Relaxed structures from a DFT study of an O vacancy holding one H in amorphous InGaZnO4 of low density (5.24 g/cm³)

They can include metastable forms and reference structures, such as a clean host or a free molecule. Learned potentials proposed many of the starting structures, and made any amorphous part.

A periodic cell (Ga24HIn24O95Zn24, charge +1), relaxed in HSE06:
168
Lattice="13.4954 0 0 0 13.4954 0 0 0 13.4954" pbc="T T T"
O 4.729 11.05 0.034
In 8.998 12.932 0.047
O 4.485 0.841 0.083
O 9.793 1.358 0.096
Zn 11.688 1.695 0.103
O 6.509 2.948 0.108
Ga 6.07 7.717 0.304
O 1.888 12.587 0.54
O 12.962 0.198 0.64
Zn 8.27 2.311 0.721
O 12.79 10.262 0.669
O 6.065 5.911 0.77
O 2.598 6.366 0.803
O 2.083 9.566 0.778
Ga 0.825 5.997 0.909
O 10.675 12.15 0.978
In 5.951 12.382 1.009
O 0.684 4.139 1.13
Zn 8.996 8.183 1.106
Ga 11.043 10.373 1.133
O 7.915 11.563 1.145
Zn 3.103 11.116 1.217
Zn 2.228 2.95 1.452
O 3.921 3.733 1.503
O 4.773 8.099 1.573
In 5.126 2.043 1.719
Zn 0.465 9.105 1.653
In 4.274 5.767 1.888
O 13.481 7.143 2.024
Zn 0.928 13.49 2.038
O 11.786 2.066 2.093
O 10.243 7.416 2.324
In 11.531 13.451 2.317
O 8.638 3.024 2.547
Zn 13.072 3.419 2.52
O 5.365 0.124 2.614
Zn 11.72 6.344 2.615
O 1.79 1.567 2.737
O 8.384 9.137 2.895
O 6.097 10.944 2.875
Ga 7.941 10.888 2.869
O 11.43 4.485 2.97
Zn 4.931 9.364 3.041
O 11.13 10.088 3.021
Ga 10.366 2.719 3.144
O 5.86 3.068 3.321
O 3.462 10.924 3.258
O 13.108 12.503 3.252
O 9.958 0.762 3.358
Ga 9.996 8.674 3.625
O 0.435 9.604 3.586
O 4.337 5.883 3.877
Ga 12.649 10.839 3.906
Ga 7.518 2.801 3.986
Zn 0.556 7.568 4.078
In 4.972 12.209 4.123
O 8.885 11.729 4.229
O 0.252 3.553 4.353
O 2.338 7.99 4.418
Zn 2.225 9.946 4.439
Ga 8.873 0.032 4.618
O 12.466 6.601 4.586
In 1.766 2.291 4.683
In 5.118 4.315 4.892
O 5.189 8.831 4.948
O 10.493 3.012 4.984
In 12.016 4.462 5.021
O 7.627 1.29 5.084
O 3.588 2.974 5.313
O 10.14 8.28 5.396
O 7.138 3.925 5.454
In 3.917 7.255 5.457
O 12.176 10.948 5.678
O 6.301 11.441 5.693
Zn 10.297 11.431 5.747
O 4.194 13.1 5.861
Ga 6.217 9.669 6.191
O 9.908 13.343 6.179
O 1.786 0.971 6.317
Zn 4.122 1.466 6.25
O 2.001 10.749 6.327
Zn 10.533 1.721 6.396
O 4.881 5.712 6.49
In 11.816 7.274 6.454
Zn 2.343 12.633 6.758
O 11.982 5.212 6.946
O 0.042 8.341 6.923
Ga 9.202 8.696 6.949
In 7.315 2.638 7.015
O 7.409 8.599 7.156
O 3.127 8.008 7.308
O 9.543 10.481 7.27
In 13.481 10.5 7.296
O 12.08 2.232 7.386
In 5.617 12.441 7.408
O 5.525 1.599 7.602
In 0.397 1.323 7.797
O 9.015 1.869 7.829
In 3.323 10.036 7.911
O 5.37 10.076 7.863
Zn 8.938 13.32 7.901
O 0.885 3.44 7.979
O 10.427 7.725 7.968
Ga 1.446 7.795 7.985
Ga 12.607 3.929 8.071
O 0.529 12.495 8.065
Ga 5.256 5.587 8.237
O 3.709 12.213 8.4
O 6.609 4.225 8.525
O 7.287 12.645 8.542
O 12.067 9.968 8.838
Ga 10.38 10.743 8.876
Zn 2.044 4.542 9.003
O 1.208 6.341 9.021
Zn 6.401 8.807 9.008
O 1.553 9.491 8.963
O 3.975 4.456 9.055
O 10.321 12.525 9.079
In 5.116 2.71 9.317
O 5.608 7.043 9.308
Zn 9.796 2.638 9.406
Ga 11.264 8.353 9.527
O 0.107 1.189 9.842
O 11.956 3.844 9.79
O 9.272 4.374 9.872
In 0.39 12.625 10.145
Ga 7.532 4.237 10.231
O 9.854 9.46 10.173
Ga 3.857 12.306 10.274
O 12.04 6.994 10.373
Zn 7.163 12.032 10.355
O 10.64 1.403 10.608
Ga 12.316 2.211 10.615
O 6.841 2.491 10.562
O 3.664 10.45 10.625
Ga 1.918 9.743 10.806
O 6.887 10.05 10.763
Ga 10.531 13.063 10.815
Zn 10.804 5.2 10.888
In 0.518 6.619 10.948
O 5.477 12.932 10.904
O 2.385 13.204 10.892
O 4.092 2.157 11.032
O 1.638 4.348 11.051
Zn 5.228 6.457 11.088
O 0.765 10.998 11.396
O 6.908 5.359 11.516
O 8.995 12.145 11.548
O 12.183 12.628 11.457
O 1.875 8.098 11.603
Ga 3.211 3.623 11.725
In 8.681 9.751 11.917
Zn 5.198 10.081 11.894
In 5.914 1.286 12.042
O 4.395 4.926 12.164
O 12.677 2.719 12.328
O 4.927 8.04 12.3
H 10.562 5.377 12.419
Ga 0.565 3.849 12.606
In 2.666 0.556 12.726
O 0.111 5.706 12.728
O 2.088 2.593 12.945
Ga 6.064 4.603 12.979
In 13.39 11.899 13.12
O 7.644 8.368 13.272
In 3.12 8.128 13.382
O 7.13 0.379 13.479
O 10.01 9.468 13.459

A periodic cell (Ga24HIn24O95Zn24, charge +1), relaxed in r2SCAN:
168
Lattice="13.4954 0 0 0 13.4954 0 0 0 13.4954" pbc="T T T"
O 7.17 0.311 0.043
O 4.489 0.736 0.047
Zn 11.707 1.689 0.02
O 9.845 1.212 0.11
O 6.51 2.857 0.08
O 4.75 10.962 0.08
Ga 5.917 7.589 0.398
O 12.742 10.088 0.522
O 13.002 0.243 0.584
O 1.854 12.491 0.578
Zn 8.244 2.092 0.703
O 2.501 6.287 0.702
Ga 0.718 5.95 0.836
O 2.054 9.548 0.816
O 10.834 12.029 0.751
O 5.96 5.796 0.893
O 0.628 4.077 1.047
Ga 11.001 10.212 1.033
In 5.991 12.301 1.063
Zn 3.104 11.08 1.239
Zn 8.828 8.256 1.31
O 8.015 11.607 1.339
Zn 2.146 2.856 1.398
O 3.839 3.643 1.386
O 4.622 8.018 1.646
Zn 0.421 9.082 1.641
In 5.087 1.978 1.674
In 4.108 5.665 1.897
O 11.765 2.061 2.04
O 13.421 7.102 1.989
Zn 0.906 13.436 2.038
In 11.466 13.428 2.177
O 10.187 7.421 2.394
O 8.638 2.967 2.459
Zn 13.053 3.396 2.495
O 5.354 0.092 2.631
Zn 11.664 6.332 2.646
O 1.778 1.513 2.722
O 6.084 10.903 2.905
O 11.404 4.461 2.966
Zn 4.88 9.34 3.048
O 11.091 10.09 2.958
Ga 7.938 10.902 3.037
Ga 10.352 2.683 3.131
O 8.335 9.133 3.099
O 5.816 3.096 3.231
O 13.04 12.481 3.161
O 9.962 0.73 3.327
O 3.441 10.912 3.28
O 0.38 9.593 3.57
Ga 10.017 8.701 3.691
Ga 7.484 2.811 3.869
O 4.109 5.773 3.899
Ga 12.59 10.846 3.871
Zn 0.533 7.542 4.032
In 4.964 12.195 4.16
O 0.269 3.569 4.308
O 2.29 8.01 4.412
Zn 2.174 9.957 4.429
O 8.926 11.746 4.361
O 12.452 6.581 4.56
Ga 8.921 0.071 4.655
In 1.791 2.293 4.662
In 5.114 4.298 4.88
O 5.189 8.776 4.94
O 7.602 1.298 5.009
O 10.422 3.001 4.992
In 11.997 4.409 5.029
O 3.614 2.945 5.327
O 7.161 3.943 5.343
In 3.865 7.235 5.436
O 10.204 8.355 5.465
O 12.176 10.992 5.663
O 6.33 11.373 5.683
Zn 10.326 11.534 5.863
O 4.276 13.107 5.933
Ga 6.236 9.599 6.182
O 1.872 0.937 6.28
O 2.028 10.742 6.327
O 9.897 13.469 6.258
Zn 4.124 1.481 6.363
In 11.843 7.297 6.43
O 4.951 5.759 6.455
Zn 10.531 1.851 6.567
In 7.37 2.563 6.843
Zn 2.422 12.616 6.777
O 0.05 8.362 6.933
O 12.037 5.246 6.957
Ga 9.255 8.769 7.021
O 12.278 2.365 7.138
O 7.461 8.592 7.187
O 3.147 7.97 7.334
In 0.025 10.546 7.268
O 9.591 10.546 7.367
In 5.673 12.351 7.441
O 5.577 1.739 7.625
In 0.463 1.292 7.75
O 1.138 3.406 7.913
Ga 12.892 3.966 7.939
O 5.393 10.037 7.863
O 8.993 2.029 7.973
O 10.465 7.719 8.02
Ga 1.447 7.779 7.983
In 3.338 10.006 7.956
Zn 8.924 13.469 8
O 0.585 12.539 8.064
Ga 5.338 5.703 8.197
O 6.793 4.353 8.321
O 3.725 12.165 8.419
O 7.338 12.6 8.576
H 7.588 4.662 8.797
O 12.125 10.108 8.831
O 1.244 6.254 8.947
Zn 2.246 4.51 8.994
O 1.533 9.468 8.969
Ga 10.426 10.916 8.966
O 10.433 12.712 9.037
O 4.177 4.532 9.09
Zn 6.461 8.86 9.064
In 5.447 2.85 9.42
O 5.757 7.049 9.366
Ga 11.357 8.507 9.483
O 12.236 4.045 9.662
O 13.428 1.262 9.758
Zn 8.878 2.714 9.948
Zn 10.989 5.498 9.861
O 9.233 4.802 10.062
O 12.099 7.038 10.241
O 9.984 9.57 10.208
In 0.321 12.711 10.153
Ga 3.846 12.267 10.296
Zn 7.255 11.951 10.409
O 7.093 2.204 10.527
Ga 12.153 2.372 10.472
O 10.445 1.684 10.555
O 3.616 10.411 10.668
Ga 1.838 9.765 10.823
O 6.91 9.912 10.766
Ga 10.46 13.328 10.782
In 0.603 6.504 10.897
O 5.496 12.766 10.949
O 2.369 13.224 10.858
O 4.261 2.184 11.01
O 1.722 4.362 11.047
Ga 8.432 6.205 11.01
Zn 5.196 6.403 11.102
O 0.663 11.033 11.375
O 8.933 12.454 11.401
O 12.098 12.794 11.441
O 1.8 8.093 11.592
O 6.927 5.473 11.698
Ga 3.265 3.542 11.758
In 8.641 8.905 11.756
Zn 5.216 10.033 11.915
In 5.975 1.151 12.01
O 12.572 2.783 12.218
O 4.437 4.877 12.16
O 4.872 7.976 12.328
Ga 0.551 3.79 12.527
O 13.479 5.645 12.649
In 2.627 0.437 12.771
O 2.05 2.505 12.869
Ga 6.066 4.539 13.044
In 13.191 11.88 13.108
In 3.046 8.105 13.375
O 7.489 8.279 13.485
O 9.859 9.316 13.458
In 9.027 12.763 13.463

A periodic cell (Ga24HIn24O95Zn24, charge +1), relaxed in HSE06:
168
Lattice="13.4954 0 0 0 13.4954 0 0 0 13.4954" pbc="T T T"
O 7.146 0.325 0.049
O 4.483 0.784 0.039
Zn 11.704 1.699 0.021
O 9.832 1.239 0.102
O 6.517 2.874 0.089
O 4.765 10.989 0.097
Ga 5.916 7.585 0.402
O 12.722 10.126 0.511
O 12.974 0.218 0.575
O 1.857 12.515 0.567
Zn 8.258 2.145 0.703
O 2.502 6.296 0.73
Ga 0.723 5.94 0.832
O 2.055 9.55 0.811
O 10.781 12.048 0.778
O 5.946 5.797 0.899
O 0.633 4.075 1.036
Ga 10.982 10.238 1.026
In 5.997 12.312 1.079
Zn 3.103 11.088 1.229
Zn 8.827 8.245 1.309
O 8.005 11.642 1.349
Zn 2.157 2.854 1.386
O 3.847 3.635 1.428
O 4.627 8.023 1.645
Zn 0.404 9.1 1.611
In 5.106 1.983 1.675
In 4.11 5.657 1.901
O 11.776 2.053 2.036
O 13.414 7.102 1.963
Zn 0.888 13.437 2.026
In 11.462 13.429 2.177
O 10.157 7.391 2.412
O 8.664 2.995 2.471
Zn 13.084 3.367 2.504
O 5.315 0.086 2.628
Zn 11.656 6.327 2.629
O 1.719 1.534 2.72
O 11.093 10.07 2.948
O 6.091 10.912 2.916
O 11.437 4.452 2.954
Ga 7.943 10.919 3.036
Ga 10.376 2.693 3.132
O 8.347 9.155 3.091
Zn 4.9 9.338 3.055
O 5.839 3.086 3.233
O 13.023 12.476 3.155
O 9.983 0.746 3.334
O 3.448 10.906 3.291
O 0.376 9.597 3.55
Ga 10.013 8.689 3.686
Ga 7.507 2.847 3.874
O 4.112 5.759 3.894
Ga 12.582 10.84 3.861
Zn 0.528 7.541 3.988
In 4.956 12.187 4.157
O 0.285 3.562 4.324
O 2.277 7.994 4.421
Zn 2.167 9.941 4.419
O 8.915 11.776 4.359
O 12.451 6.585 4.554
Ga 8.933 0.097 4.654
In 1.793 2.278 4.662
In 5.105 4.285 4.871
O 5.197 8.724 4.935
O 7.636 1.341 5.012
O 10.453 3.02 4.988
In 12.02 4.422 5.007
O 3.627 2.906 5.285
O 7.152 3.97 5.341
In 3.851 7.212 5.426
O 10.205 8.335 5.457
O 12.175 10.995 5.652
O 6.3 11.324 5.677
Zn 10.32 11.546 5.864
O 4.292 13.091 5.943
Ga 6.23 9.552 6.175
O 1.858 0.93 6.278
O 2.01 10.738 6.329
O 9.892 13.478 6.26
Zn 4.157 1.471 6.354
In 11.849 7.287 6.422
O 4.912 5.733 6.456
Zn 10.531 1.862 6.562
In 7.376 2.603 6.839
Zn 2.421 12.612 6.781
O 12.067 5.24 6.93
O 0.029 8.364 6.968
Ga 9.263 8.753 7.011
O 12.28 2.341 7.155
O 7.471 8.585 7.186
O 3.121 7.963 7.307
In 0.007 10.549 7.258
O 9.605 10.525 7.355
In 5.668 12.274 7.434
O 5.586 1.816 7.609
In 0.467 1.292 7.749
O 5.371 9.995 7.848
O 1.129 3.402 7.919
Ga 12.882 3.949 7.927
In 3.321 9.987 7.921
O 8.979 2.04 7.968
O 10.482 7.715 8.008
Ga 1.44 7.779 7.994
Zn 8.906 13.479 7.998
O 0.579 12.531 8.066
Ga 5.32 5.695 8.192
O 6.797 4.376 8.327
O 3.734 12.126 8.421
O 7.313 12.592 8.56
H 7.579 4.702 8.799
O 12.124 10.104 8.826
Zn 2.232 4.51 9.007
O 1.253 6.274 8.982
O 1.565 9.457 8.985
Ga 10.423 10.899 8.957
O 10.393 12.688 9.045
O 4.175 4.524 9.094
Zn 6.454 8.846 9.069
In 5.454 2.86 9.419
O 5.728 7.042 9.36
Ga 11.359 8.502 9.476
O 12.223 4.021 9.645
O 13.436 1.25 9.749
Zn 11.013 5.483 9.918
Zn 8.881 2.715 9.961
O 9.25 4.81 10.124
In 0.338 12.711 10.145
O 9.987 9.559 10.202
O 12.103 7.05 10.263
Ga 3.854 12.26 10.297
Zn 7.257 11.958 10.41
O 10.455 1.667 10.549
O 7.084 2.215 10.534
Ga 12.16 2.356 10.465
O 3.622 10.426 10.714
Ga 1.857 9.771 10.834
O 6.921 9.905 10.773
Ga 10.462 13.313 10.779
In 0.605 6.539 10.914
O 5.497 12.776 10.948
O 2.383 13.225 10.858
O 4.272 2.187 10.995
Ga 8.432 6.209 11.044
O 1.73 4.349 11.052
Zn 5.188 6.406 11.109
O 0.681 11.047 11.368
O 8.931 12.473 11.422
O 12.107 12.778 11.417
O 1.798 8.108 11.618
Ga 3.271 3.53 11.747
O 6.919 5.49 11.717
In 8.651 8.897 11.761
Zn 5.223 10.036 11.935
In 5.971 1.156 12.009
O 12.584 2.777 12.207
O 4.436 4.863 12.165
O 4.86 7.976 12.346
Ga 0.561 3.784 12.517
O 0.005 5.642 12.64
In 2.644 0.439 12.761
O 2.059 2.498 12.865
Ga 6.061 4.545 13.049
In 13.197 11.887 13.081
In 3.048 8.101 13.399
O 7.488 8.264 13.483
O 9.858 9.311 13.462
In 9.004 12.804 13.472
